Relaxed point defects in K2S3O6 (Pnma)

Each is one defect in a periodic cell, named by the atoms that it adds and removes. Nearby atoms may have rearranged, and its site needn't be the most stable one. Unless it was free, the lattice is the bulk crystal's, which may come from another functional.

One O vacancy (K16O47S24), relaxed in r2SCAN:
87
Lattice="9.8187 -5.7255 0 19.6374 0 0 0 0 13.6875" pbc="T T T"
S 7.927 -4.299 0.428
S 15.603 -4.346 0.409
S 17.691 -4.297 0.41
S 25.478 -4.315 0.412
O 18.211 -5.5 1.049
O 8.408 -3.069 1.048
O 11.515 -1.395 1.031
O 21.347 -1.369 1.045
O 28.067 -5.497 1.095
O 18.157 -3.074 1.057
K 11.135 -4.219 1.154
K 20.918 -4.242 1.249
O 23.411 -4.196 2.241
O 13.556 -4.455 2.263
S 15.002 -4.362 2.439
S 24.854 -4.292 2.435
O 15.433 -3.111 3.049
O 15.584 -5.538 3.074
O 25.275 -5.541 3.055
O 5.794 -3.114 3.07
K 17.701 -1.479 3.268
K 8.154 -1.439 3.266
K 3.376 -1.497 3.569
K 12.902 -1.469 3.626
O 10.557 -3.191 3.718
O 20.409 -5.397 3.795
O 20.499 -2.965 3.777
S 10.197 -4.502 4.314
S 19.949 -4.158 4.413
O 8.729 -4.627 4.501
O 18.503 -4.101 4.597
K 16.005 -4.299 5.621
K 25.916 -4.327 5.595
O 13.297 -5.519 5.768
O 23.075 -5.542 5.789
O 13.32 -3.096 5.795
O 23.211 -3.12 5.776
O 6.675 -1.444 5.785
O 16.422 -1.443 5.822
S 22.653 -4.301 6.427
S 20.567 -4.17 6.437
S 10.787 -4.309 6.53
S 12.835 -4.31 6.459
S 6.86 -1.446 7.239
S 8.946 -1.401 7.254
S 16.636 -1.439 7.272
S 18.719 -1.365 7.255
O 13.172 -4.323 7.89
O 22.85 -4.302 7.877
O 6.387 -2.672 7.872
O 16.181 -2.665 7.916
O 6.336 -0.247 7.884
O 16.112 -0.238 7.916
K 13.43 -1.457 8.08
K 3.623 -1.426 8.068
O 10.971 -1.389 9.132
O 20.777 -1.433 9.105
S 9.521 -1.413 9.291
S 19.33 -1.418 9.284
O 9.022 -2.641 9.897
O 18.807 -2.64 9.884
O 8.988 -0.209 9.917
O 18.837 -0.208 9.931
K 16.44 -4.303 10.097
K 26.296 -4.296 10.107
K 11.566 -4.283 10.352
K 21.359 -4.272 10.398
O 23.702 -2.655 10.6
O 13.924 -2.641 10.637
O 13.906 -0.207 10.63
O 4.123 -0.223 10.654
S 4.598 -1.465 11.249
S 14.42 -1.417 11.254
O 6.045 -1.507 11.435
O 15.867 -1.407 11.444
K 8.514 -1.43 12.437
K 18.337 -1.432 12.442
O 17.887 -4.288 12.646
O 11.22 -2.573 12.603
O 21 -2.589 12.649
O 1.471 -0.164 12.625
O 11.252 -0.146 12.643
O 8.131 -4.321 12.665
S 3.991 -1.499 13.28
S 11.725 -1.375 13.267
S 13.809 -1.415 13.286
S 21.546 -1.391 13.28

P in place of one S atom (K16O48PS23, charge -1), loosely relaxed in r2SCAN:
88
Lattice="9.8187 -5.7255 0 9.8187 5.7255 0 0 0 13.6875" pbc="T T T"
S 5.835 1.431 0.345
S 7.88 -4.294 0.41
S 7.909 1.431 0.419
S 15.623 1.431 0.39
O 11.511 -1.432 1.004
O 11.512 4.294 1.004
O 8.363 -3.084 1.054
O 8.385 0.222 1.073
O 18.183 0.221 1.054
O 8.384 2.641 1.073
K 11.079 -4.295 1.269
K 11.092 1.431 1.256
O 3.78 1.43 2.176
O 13.568 1.43 2.214
S 5.219 1.43 2.378
S 15.006 1.43 2.42
O 5.69 -3.082 3.036
O 5.725 0.216 2.986
O 15.509 0.217 3.037
O 5.724 2.645 2.987
K 8.1 -1.475 3.331
K 8.1 4.337 3.331
K 12.937 -1.521 3.633
K 3.117 -1.343 3.632
O 10.541 -3.082 3.754
O 0.721 0.218 3.751
O 10.577 0.219 3.805
O 10.576 2.643 3.806
S 10.062 -4.295 4.419
S 10.082 1.43 4.437
O 8.604 -4.292 4.562
O 8.644 1.429 4.645
K 6.092 1.431 5.592
K 15.993 1.431 5.625
O 13.353 -3.027 5.759
O 6.647 -1.435 5.842
O 16.466 -1.429 5.842
O 3.537 0.171 5.75
O 13.28 0.224 5.77
O 13.278 2.639 5.77
S 10.682 -4.288 6.392
P 3.035 1.432 6.406
S 12.8 1.431 6.42
S 10.715 1.431 6.453
S 6.858 -1.43 7.286
S 8.939 -1.423 7.262
S 16.677 -1.435 7.286
S 8.939 4.291 7.263
O 6.369 -2.637 7.935
O 6.387 -0.219 7.933
O 16.186 -0.229 7.936
O 3.133 1.428 7.922
O 13.016 1.431 7.864
O 6.388 3.078 7.932
K 13.439 -1.535 8.027
K 3.619 -1.327 8.023
O 10.968 -1.385 9.12
O 10.969 4.247 9.122
S 9.524 -1.412 9.285
S 9.525 4.273 9.286
O 9.032 -2.627 9.915
O 8.996 -0.203 9.898
O 18.851 -0.238 9.917
O 8.997 3.064 9.897
K 6.612 1.431 10.132
K 16.476 1.431 10.131
K 11.597 -4.295 10.285
K 11.564 1.431 10.35
O 13.942 -0.209 10.649
O 13.942 3.071 10.648
O 13.962 -2.637 10.662
O 4.143 -0.226 10.66
S 4.631 -1.447 11.273
S 14.45 -1.416 11.274
O 6.073 -1.461 11.472
O 15.892 -1.402 11.474
K 8.557 -1.431 12.455
K 8.557 4.293 12.455
O 11.278 -2.644 12.598
O 1.459 -0.221 12.598
O 11.266 -0.223 12.6
O 11.268 3.084 12.6
O 8.1 -4.294 12.653
O 8.159 1.431 12.665
S 4.008 -1.442 13.295
S 11.748 -1.432 13.25
S 13.825 -1.42 13.295
S 11.749 4.294 13.25

P in place of one S atom (K16O48PS23, charge +1), loosely relaxed in r2SCAN:
88
Lattice="9.8187 -5.7255 0 9.8187 5.7255 0 0 0 13.6875" pbc="T T T"
S 15.642 1.397 0.346
S 5.781 1.479 0.342
S 7.9 -4.288 0.393
S 7.861 1.473 0.355
O 8.367 -3.063 1.025
O 11.474 -1.449 0.991
O 8.35 0.252 0.974
O 8.349 2.668 1.024
O 18.217 0.247 1.064
O 11.625 4.327 1.068
K 11.085 1.465 1.177
K 11.014 -4.256 1.36
O 3.726 1.357 2.195
O 13.575 1.545 2.157
S 5.168 1.443 2.366
S 15.01 1.423 2.358
O 5.784 -3.139 3
O 15.397 0.17 2.982
O 5.741 0.258 2.985
O 5.603 2.68 2.99
K 8.08 -1.327 3.11
K 7.905 4.338 3.253
K 3.453 -1.543 3.488
K 12.854 -1.424 3.541
O 10.604 0.434 3.72
O 10.755 2.857 3.821
O 10.313 -2.644 4.373
S 10.146 1.655 4.356
O 8.698 1.74 4.468
O 8.599 -4.573 4.604
P 9.775 -3.823 5.086
S 1.327 0.38 5.405
K 15.908 1.326 5.542
K 6.293 1.541 5.491
O 6.801 -1.502 5.627
O 13.225 -3.258 5.665
O 13.119 0.097 5.812
O 13.295 2.51 5.814
O 16.395 -1.416 5.851
O 3.992 0.116 5.936
S 3.074 1.198 6.282
S 10.639 1.523 6.412
S 12.715 1.337 6.454
O 9.373 -3.311 6.683
S 9.255 -1.751 7.018
S 7.05 -1.462 7.051
S 16.633 -1.422 7.294
S 8.886 4.375 7.267
O 6.924 -0.172 7.677
O 2.834 1.298 7.712
O 6.506 -2.58 7.782
O 12.913 1.318 7.901
O 6.367 3.069 7.924
K 13.489 -1.588 8.038
O 16.108 -0.236 7.952
K 3.624 -1.58 8.113
O 11.121 -2.02 9.144
O 10.957 4.216 9.083
S 9.725 -1.681 9.205
S 9.516 4.267 9.279
O 9.417 -0.306 9.497
O 8.878 -2.668 9.813
O 18.883 -0.246 9.94
O 8.973 3.054 9.867
K 6.652 1.442 10.14
K 16.424 1.341 10.187
K 11.655 -4.462 10.425
K 11.615 1.496 10.452
O 4.145 -0.279 10.575
O 13.809 -0.308 10.585
O 14.034 -2.723 10.677
O 14.017 3.025 10.659
S 4.665 -1.457 11.253
S 14.412 -1.445 11.259
O 6.108 -1.414 11.43
O 15.846 -1.305 11.462
K 8.552 -1.428 12.435
K 8.553 4.319 12.448
O 8.129 -4.299 12.638
O 11.24 -2.672 12.59
O 11.205 -0.252 12.581
O 8.078 1.49 12.596
O 11.286 3.163 12.641
O 1.492 -0.146 12.703
S 11.707 -1.454 13.233
S 4.07 -1.408 13.276
S 13.784 -1.41 13.282
S 11.799 4.352 13.306

P in place of one S atom (K16O48PS23, atomic moments summing to 0.7 μB), loosely relaxed in r2SCAN:
88
Lattice="9.8187 -5.7255 0 9.8187 5.7255 0 0 0 13.6875" pbc="T T T"
S 5.799 1.431 0.342
S 7.894 -4.294 0.402
S 7.877 1.431 0.39
S 15.639 1.43 0.355
O 11.528 -1.429 1.036
O 8.355 0.223 1.044
O 8.354 2.64 1.044
O 11.53 4.291 1.037
O 8.372 -3.085 1.055
O 18.193 0.224 1.056
K 11.062 -4.294 1.25
K 11.039 1.431 1.285
O 13.544 1.43 2.138
O 3.732 1.431 2.159
S 5.171 1.431 2.364
S 14.979 1.43 2.367
O 5.648 -3.082 2.999
O 5.667 0.218 2.99
O 15.467 0.217 3
O 5.667 2.644 2.99
K 8.006 -1.426 3.25
K 8.006 4.289 3.25
K 12.929 -1.468 3.608
K 3.109 -1.395 3.609
O 10.482 -3.074 3.843
O 0.661 0.212 3.845
O 10.526 0.217 3.864
O 10.524 2.643 3.865
S 9.943 -4.293 4.418
O 8.497 -4.292 4.537
S 10.035 1.43 4.496
O 8.599 1.428 4.72
K 6.036 1.432 5.567
K 15.883 1.43 5.565
O 13.164 -3.022 5.8
O 6.686 -1.473 5.779
O 16.505 -1.392 5.78
O 3.341 0.162 5.799
O 13.236 0.224 5.803
O 13.234 2.64 5.804
S 10.525 -4.291 6.474
P 2.929 1.433 6.483
S 10.687 1.428 6.513
S 12.766 1.431 6.463
S 6.929 -1.464 7.216
S 9.033 -1.467 7.186
S 16.747 -1.401 7.217
S 9.032 4.326 7.188
O 6.455 -2.66 7.887
O 6.494 -0.237 7.861
O 16.273 -0.205 7.889
O 13.017 1.431 7.9
O 6.493 3.098 7.862
O 3.057 1.433 7.984
K 13.523 -1.499 8.082
K 3.702 -1.362 8.081
O 11.038 -1.39 9.09
O 11.038 4.252 9.091
S 9.596 -1.43 9.244
S 9.596 4.292 9.245
O 9.032 -0.224 9.818
O 9.032 3.086 9.82
O 9.103 -2.651 9.852
O 18.921 -0.213 9.853
K 6.66 1.431 10.117
K 16.5 1.431 10.151
K 11.669 -4.295 10.418
K 11.634 1.431 10.406
O 14.033 -2.639 10.691
O 4.214 -0.224 10.689
O 13.969 -0.214 10.661
O 13.969 3.076 10.662
S 4.671 -1.457 11.306
S 14.49 -1.406 11.307
O 6.109 -1.497 11.521
O 15.928 -1.364 11.523
K 8.602 -1.434 12.437
K 8.602 4.296 12.438
O 8.136 -4.295 12.648
O 11.302 -2.638 12.629
O 1.483 -0.227 12.628
O 11.277 -0.22 12.629
O 8.117 1.431 12.636
O 11.28 3.081 12.631
S 4.026 -1.461 13.319
S 11.767 -1.425 13.283
S 13.843 -1.401 13.319
S 11.769 4.286 13.283
